Relaxed structures: amorphous As27Ge14S59

A learned potential made each cell by melting and quenching, and set its density. DFT then relaxed only the atoms.

A cell of the glass (As22Ge11S48), relaxed in r2SCAN-D3:
81
Lattice="13.2504 0 0 0 13.2504 0 0 0 13.2504" pbc="T T T"
As 6.372 11.75 0.101
S 7.702 2.201 0.168
S 7.263 8.539 0.268
As 5.81 1.025 0.748
S 9.749 12.588 0.782
S 5.964 5.53 0.933
As 3.048 11.177 1.218
S 2.596 0.188 1.291
S 3.791 7.874 1.287
As 11.694 7.454 1.595
S 11.116 9.675 1.57
Ge 8.972 1.252 1.705
As 12.805 10.946 2.081
As 4.12 5.703 2.226
S 10.661 2.427 2.534
S 9.886 6.648 2.606
S 4.984 3.024 2.741
S 0.925 9.598 3.226
S 7.71 0.5 3.357
As 0.139 7.503 3.471
S 5.78 9.647 3.629
Ge 6.553 2.349 4.039
S 4.035 12.454 3.984
S 4.99 6.33 4.274
S 7.972 4.04 4.495
As 4.077 8.36 4.527
S 2.509 2.644 4.614
Ge 9.943 3.032 4.576
S 13.034 0.806 4.683
Ge 10.412 6.485 4.797
As 5.89 11.457 4.943
S 10.563 11.553 5.056
S 11.476 4.541 5.166
S 12.061 7.919 5.237
Ge 3.776 0.969 5.331
S 8.539 9.298 5.933
Ge 11.414 0.124 6.005
S 5.805 1.588 6.02
As 1.028 1.98 6.217
S 9.777 1.617 6.299
As 8.53 7.068 6.374
As 5.158 8.502 6.751
As 10.358 10.228 6.897
S 4.987 10.745 6.909
S 2.424 0.373 6.999
S 1.393 8.406 7.177
As 1.24 6.139 7.281
S 10.018 6.825 8.043
S 12.408 12.912 7.967
S 6.586 4.489 8.153
S 9.09 11.566 8.314
S 3.224 6.014 8.351
As 3.3 8.276 8.42
S 4.32 2.246 9.222
As 6.583 2.615 9.346
As 12.967 5.779 9.341
Ge 10.735 12.571 9.399
S 0.869 3.846 9.657
S 6.909 8.184 9.772
Ge 8.847 7.074 9.953
As 6.398 4.824 10.386
S 0.614 7.481 10.545
S 10.018 1.071 10.604
S 1.997 0.284 10.703
As 4.324 0.612 10.799
S 8.575 5.148 11.014
S 11.695 11.47 11.127
S 9.93 8.605 11.163
S 7.306 11.492 11.322
Ge 7.817 9.315 11.511
As 1.262 3.638 11.873
S 2.742 5.319 12.295
Ge 10.999 13.226 12.287
S 4.602 2.124 12.431
As 0.97 6.696 12.629
S 4.305 11.025 12.599
S 12.822 4.9 12.739
Ge 1.302 13.139 12.764
As 5.366 7.362 12.993
S 12.714 1.058 13.245
S 1.054 10.854 13.211

A cell of the glass (As22Ge11S47), relaxed in r2SCAN-D3:
80
Lattice="13.194 0 0 0 13.194 0 0 0 13.194" pbc="T T T"
As 12.419 0.077 0.05
S 7.973 10.118 0.065
S 10.185 12.985 0.055
As 5.431 2.186 0.209
As 6.064 5.423 0.36
Ge 4.827 12.128 0.353
S 2.784 13.072 0.373
Ge 12.358 3.883 0.532
S 12.858 6.041 0.599
S 10.239 3.374 0.905
S 11.295 9.697 1.201
S 6.272 0.364 1.267
S 4.778 10.152 1.29
S 6.656 3.549 1.515
As 13.16 11.288 1.546
S 5.88 6.796 2.146
S 13.156 2.895 2.377
As 2.15 12.684 2.478
As 10.962 2.671 2.958
S 3.04 4.729 2.963
Ge 3.345 10.546 2.99
S 1.782 9.165 3.274
As 10.446 10.463 3.261
S 12.065 12.052 3.383
S 3.059 1.268 3.54
As 5.067 5.394 3.747
S 10.692 4.594 4.144
As 1.81 6.308 4.069
S 11.398 8.651 4.234
S 4.751 10.917 4.695
S 7.923 8.694 4.848
S 8.046 2.087 4.968
As 3.917 7.256 4.986
Ge 3.381 0.715 5.694
Ge 9.615 3.551 5.798
As 7.607 10.674 5.925
S 5.584 0.535 6.04
As 9.943 8.534 5.951
As 6.247 2.688 6.122
As 3.352 10.374 6.417
S 9.845 10.771 6.413
As 1.548 5.484 6.52
S 2.079 12.277 6.451
S 2.681 2.599 6.679
S 8.429 5.241 6.687
S 0.509 7.525 6.795
S 3.712 6.015 6.9
S 10.872 2.4 7.193
As 6.474 9.565 7.968
S 4.765 11.061 8.05
As 11.632 4.169 8.349
S 7.136 2.398 8.425
S 0.077 10.163 8.694
As 2.09 1.941 8.783
Ge 8.186 4.499 8.763
Ge 0.818 8.031 8.917
S 7.839 10.647 9.412
S 2.153 4.112 9.503
S 2.937 8.093 9.497
S 6.529 5.719 9.649
S 3.998 1.042 9.673
As 5.319 2.847 9.917
S 9.991 4.243 9.955
S 12.869 6.769 10.356
Ge 12.826 10.705 10.779
As 7.804 7.092 10.94
S 10.701 10.025 10.942
S 13.047 12.877 11.094
Ge 6.796 10.25 11.347
S 5.853 8.237 11.354
S 5.271 11.853 11.385
S 6.749 2.13 11.515
As 2.913 9.054 11.585
S 12.89 3.057 11.736
As 1.849 3.794 11.712
Ge 1.043 6.115 12.032
S 0.755 9.518 12.278
S 2.83 7.193 12.836
S 8.148 6.02 12.869
Ge 10.018 10.834 12.86

A cell of the glass (As22Ge12S48), relaxed in r2SCAN-D3:
82
Lattice="13.3023 0 0 0 13.3023 0 0 0 13.3023" pbc="T T T"
S 3.39 1.17 0.007
Ge 3.008 12.232 0.068
S 9.121 12.896 0.629
As 10.641 3.989 0.96
Ge 8.571 1.634 1.166
S 9.543 5.923 1.325
S 12.758 7.546 1.504
S 10.755 10.314 1.624
S 6.468 2.089 1.654
S 3.349 10.96 1.891
S 6.345 7.146 2.014
S 0.372 4.26 2.081
As 12.939 9.717 2.127
As 10.483 12.379 2.468
S 9.973 2.563 2.619
S 7.036 10.772 2.7
Ge 13.044 6.116 3.186
As 2.247 4.346 3.381
Ge 7.205 8.697 3.388
S 4.085 0.498 3.56
Ge 9.47 6.127 3.574
Ge 2.783 12.006 3.807
As 5.886 6.028 3.945
S 9.316 8.285 3.993
As 8.691 11.565 4.121
S 0.765 12.865 4.216
S 7.83 4.901 4.43
S 1.607 6.319 4.371
S 12.929 9.365 4.439
S 7.961 0.344 4.567
S 11.366 5.541 4.579
As 12.302 11.477 4.723
S 1.659 2.809 4.906
As 3.786 2.058 5.149
S 5.956 7.968 5.108
S 3.54 10.329 5.052
S 11.434 0.741 6.277
As 6.785 13.075 6.449
S 3.287 0.674 6.848
S 9.842 11.144 7.137
As 11.957 12.002 7.187
As 3.18 10.782 7.25
S 6.544 1.853 7.373
S 2.163 8.8 7.678
As 9.95 1.411 7.799
S 4.034 3.855 8.073
As 5.246 7.976 8.128
S 5.243 10.266 8.06
S 0.945 5.721 8.222
As 8.563 12.664 8.156
As 4.536 1.664 8.462
S 7.511 7.896 8.5
S 12.038 9.212 8.575
S 0.946 2.095 8.815
Ge 2.048 4.014 9.11
S 11.189 4.234 9.104
Ge 0.785 9.455 9.327
S 11.001 0.753 9.723
As 12.572 5.904 9.712
Ge 12.336 2.516 9.896
S 1.211 11.592 9.879
S 4.767 7.352 10.29
Ge 10.67 8.851 10.549
Ge 6.963 7.264 10.56
S 8.07 5.34 10.743
As 7.528 10.389 10.95
S 9.676 10.985 11.119
S 2.398 4.554 11.244
S 1.063 8.363 11.253
As 12.953 11.765 11.493
S 6.698 0.311 11.658
S 5.628 3.448 11.691
S 4.21 11.168 11.826
As 0.313 4.97 11.882
S 12.743 2.877 12.042
As 12.605 9.388 12.194
S 7.586 8.53 12.266
S 9.122 2.986 12.647
As 7.296 4.551 12.699
As 6.267 11.665 12.764
Ge 5.511 1.622 12.968
S 0.815 12.601 13.253

A cell of the glass (As22Ge11S48), relaxed in r2SCAN-D3:
81
Lattice="13.2504 0 0 0 13.2504 0 0 0 13.2504" pbc="T T T"
S 1.458 2.206 0.33
S 10.548 10.348 0.257
As 8.603 11.386 0.628
Ge 3.338 1.073 0.777
Ge 11.249 0.553 0.903
S 4.503 3.008 1.046
S 4.62 8.561 1.275
As 9.418 3.645 1.446
S 9.169 0.165 1.516
S 11.501 2.697 1.471
As 2.457 3.893 1.556
S 10.366 5.676 1.771
S 12.859 12.639 1.862
S 1.487 9.151 2.382
S 2.939 12.915 2.38
S 6.492 0.137 3.058
S 0.293 6.017 3.064
As 3.364 8.081 3.117
As 13.04 8.197 3.486
S 8.57 3.405 3.614
As 11.59 5.038 3.616
S 2.472 3.315 3.74
S 10.578 10.457 3.771
Ge 12.031 12.159 3.842
As 4.658 2.481 3.908
S 5.52 5.513 3.851
As 7.83 5.516 3.913
S 7.479 9.605 3.884
As 4.559 13.24 3.993
S 3.831 9.962 4.327
As 8.698 11.381 4.67
S 10.755 6.668 5.015
S 0.633 11.652 4.977
S 11.322 0.607 5.11
Ge 5.799 9.864 5.318
S 0.631 8.306 5.615
As 5.301 5.068 6.082
S 4.909 2.882 6.164
S 7.697 5.23 6.196
S 5.82 11.812 6.383
Ge 13.051 13.153 6.367
Ge 12.461 6.846 6.485
As 8.027 7.716 6.691
S 1.474 1.278 6.784
S 0.2 4.884 6.76
S 9.08 10.513 6.792
S 5.873 8.271 6.91
S 8.321 0.515 7.382
As 7.527 11.691 7.915
S 12.11 12.267 8.178
S 11.619 7.818 8.304
As 2.619 10.39 8.273
S 2.238 8.175 8.668
As 10.162 6.166 8.846
Ge 0.975 1.745 8.914
S 8.236 7.386 8.893
S 7.31 3.687 8.982
As 13.193 4.576 9.019
S 12.153 2.55 9.077
Ge 7.42 1.447 9.188
S 5.323 0.689 9.303
Ge 0.653 11.58 9.333
S 1.985 3.658 9.436
S 3.759 10.61 10.225
S 1.633 0.146 10.278
S 9.591 11.164 10.278
Ge 3.212 8.492 10.65
S 13.075 10.281 10.962
As 7.436 4.392 11.123
S 10.309 6.206 11.117
As 4.726 1.812 11.156
As 8.631 1.075 11.264
S 5.01 7.36 11.321
S 9.713 4.265 11.443
As 7.882 11.974 11.484
Ge 11.297 11.404 11.697
S 11.761 0.313 12.004
S 1.924 7.836 12.325
As 6.889 2.318 12.38
S 4.428 13.228 12.449
As 3.803 6.883 13.201

A cell of the glass (As22Ge11S48), relaxed in r2SCAN-D3:
81
Lattice="13.2504 0 0 0 13.2504 0 0 0 13.2504" pbc="T T T"
S 3.732 7.087 0.625
As 2.403 11.212 0.554
As 7.654 12.88 0.884
Ge 4.579 3.715 1.198
S 2.751 2.466 1.259
S 5.757 11.676 1.56
S 12.443 4.954 1.78
S 6.144 2.583 2.377
As 4.227 5.854 2.402
S 10.147 2.028 2.691
S 6.484 6.084 2.747
S 11.413 11.971 3.004
Ge 11.876 3.293 3.151
As 2.022 3.376 3.199
As 9.396 11 3.32
S 0.346 1.895 3.493
As 12.14 6.369 3.547
As 6.829 4.152 3.784
As 2.474 9.631 3.767
As 10.693 0.446 4.32
S 1.025 6.59 4.307
S 4.297 8.55 4.486
S 8.658 12.774 4.51
S 2.648 11.72 4.61
S 11.253 4.681 4.818
As 3.521 2.433 5.029
S 4.846 4.394 5.179
As 0.675 8.654 5.189
As 10.044 9.529 5.258
S 7.91 9.631 6.069
S 6.893 1.881 6.308
S 8.913 2.141 6.4
S 1.896 3.069 6.414
Ge 4.119 8.726 6.697
S 10.844 10.96 6.852
As 2.898 11.925 6.859
As 6.199 3.897 7.154
S 5.635 7.187 7.292
S 4.779 10.757 7.349
As 1.742 8.415 7.372
As 12.685 4.887 7.465
Ge 2.971 4.792 7.618
Ge 8.79 10.842 7.711
S 10.621 7.387 7.819
S 1.31 10.582 7.775
S 12.333 2.683 7.985
S 7.748 12.739 8.249
As 9.544 0.86 8.268
S 10.687 5.406 8.356
S 4.607 3.253 8.504
S 1.023 5.105 9.278
S 7.555 5.796 9.435
As 6.121 7.597 9.491
S 8.678 2.371 9.705
S 8.61 9.803 9.706
Ge 10.397 8.477 9.8
Ge 0.086 3.146 9.943
S 12.742 12.888 9.975
S 12.238 9.609 10.1
S 3.238 12.456 10.103
S 4.168 6.706 10.313
S 1.947 2.159 10.536
As 3.409 10.185 10.493
Ge 1.406 0.041 11.037
As 9.506 12.393 11.412
Ge 10.006 2.627 11.486
S 11.911 3.832 11.476
Ge 8.432 5.958 11.487
S 10.337 7.111 11.547
As 11.893 11.407 11.492
S 5.247 10.331 11.733
S 1.883 9.823 12.146
S 5.104 3.984 12.318
Ge 5.023 6.197 12.291
S 6.927 0.603 12.371
S 10.562 0.828 12.617
S 6.988 7.234 12.608
S 8.712 4.071 12.659
As 4.644 12.18 12.941
S 8.91 11.111 13.124
S 1.167 13.045 13.212

A cell of the glass (As22Ge12S48), relaxed in r2SCAN-D3:
82
Lattice="13.3023 0 0 0 13.3023 0 0 0 13.3023" pbc="T T T"
As 0.675 0.237 0.382
S 7.329 11.011 0.623
S 8.855 2.064 0.67
As 12.658 11.518 1.115
S 4.838 2.783 1.161
As 12.879 6.044 1.218
Ge 10.821 1.253 1.317
S 10.65 12.358 1.621
S 3.068 10.185 1.818
S 0.304 8.121 1.911
S 1.382 1.252 2.249
As 2.49 8.034 2.48
S 1.791 4.724 2.621
S 7.073 4.751 2.643
Ge 7.261 9.954 2.607
As 4.717 4.575 2.666
S 5.994 8.122 2.708
S 11.266 2.434 3.148
S 9.335 9.456 3.304
As 2.535 11.682 3.372
As 0.131 11.02 3.478
S 6.239 11.717 3.517
Ge 13.084 1.311 3.789
As 7.43 6.644 3.751
S 4.391 3.24 4.529
Ge 1.009 4.493 4.594
S 2.45 8.325 4.735
S 12.541 12.661 4.7
S 12.488 5.74 4.981
As 3.402 10.318 5.268
S 0.7 2.425 5.45
Ge 9.095 9.897 5.49
S 6.082 6.346 5.587
S 7.683 2.81 5.654
As 6.692 11.694 5.741
S 8.934 12.096 5.747
Ge 5.911 4.159 5.886
S 7.008 9.489 6.196
S 2.191 5.307 6.317
S 10.781 9.036 6.642
As 0.432 6.652 6.681
S 2.014 11.172 6.893
S 10.325 1.202 7.195
As 9.909 7.089 7.549
S 3.532 1.496 7.621
Ge 8.594 2.45 7.636
As 11.529 3.269 7.585
S 5.494 4.473 8.098
S 13.297 0.202 8.157
S 2.667 7.791 8.292
S 13.022 5.47 8.582
As 3.448 10.978 8.681
S 6.952 1.226 8.841
S 9.62 4.032 8.77
Ge 4.964 2.519 8.96
S 8.371 7.879 8.983
Ge 1.9 0.862 9.074
As 11.736 7.167 9.336
As 12.294 1.79 9.467
As 1.689 9.46 9.486
As 9.006 10.013 9.452
S 5.399 7.453 9.984
S 1.044 2.524 10.235
As 3.214 6.81 10.303
S 2.797 12.527 10.266
S 7.007 10.458 10.471
S 4.187 2.479 11.067
S 10.849 6.089 11.076
As 7.362 0.765 11.164
S 9.394 13.268 11.156
S 2.436 8.592 11.456
S 10.078 9.906 11.493
As 9.292 2.167 11.739
S 7.08 4.505 11.681
Ge 6.213 6.577 11.821
As 12.427 7.211 12.312
Ge 8.006 9.694 12.303
Ge 5.134 3.902 12.579
S 0.7 5.622 12.65
S 7.868 7.552 12.888
S 12.318 1.578 13.003
S 4.363 5.974 12.992
